Relaxed crystal structures

MnCo (Pm-3m), relaxed in r2SCAN+rVV10:
{"group": "Pm-3m", "cell": {"a": 2.832}, "sites": [["Mn", "1a", 0, 0, 0], ["Co", "1b", 0.5, 0.5, 0.5]]}

V6RhSi (Pm-3), relaxed in r2SCAN+rVV10:
{"group": "Pm-3", "cell": {"a": 4.702}, "sites": [["V", "6f", 0.2517, 0, 0.5], ["Rh", "1a", 0, 0, 0], ["Si", "1b", 0.5, 0.5, 0.5]]}

V (Pm-3n), relaxed in r2SCAN+rVV10:
{"group": "Pm-3n", "cell": {"a": 4.752}, "sites": [["V", "2a", 0, 0, 0], ["V", "6c", 0.25, 0, 0.5]]}

Mn8Ge (Fmmm), relaxed in r2SCAN+rVV10:
{"group": "Fmmm", "cell": {"a": 3.921, "b": 10.653, "c": 11.922}, "sites": [["Mn", "8h", 0, 0.3326, 0], ["Mn", "8i", 0, 0, 0.3342], ["Mn", "16m", 0, 0.167, 0.1677], ["Ge", "4a", 0, 0, 0]]}

MnCuGa (P63/mmc), relaxed in r2SCAN+rVV10:
{"group": "P6_3/mmc", "cell": {"a": 4.147, "c": 5.464}, "sites": [["Mn", "2a", 0, 0, 0], ["Cu", "2c", "1/3", "2/3", 0.25], ["Ga", "2d", "1/3", "2/3", 0.75]]}

MnZnGa (P63/mmc), relaxed in r2SCAN+rVV10:
{"group": "P6_3/mmc", "cell": {"a": 4.235, "c": 5.531}, "sites": [["Mn", "2a", 0, 0, 0], ["Zn", "2c", "1/3", "2/3", 0.25], ["Ga", "2d", "1/3", "2/3", 0.75]]}

FeCo3Ge (Cmcm), relaxed in r2SCAN+rVV10:
{"group": "Cmcm", "cell": {"a": 3.988, "b": 14.221, "c": 3.992}, "sites": [["Fe", "4c", 0, 0.1479, 0.25], ["Co", "4c", 0, 0.5503, 0.25], ["Co", "4c", 0, 0.7498, 0.25], ["Co", "4c", 0, 0.9493, 0.25], ["Ge", "4c", 0, 0.3491, 0.25]]}
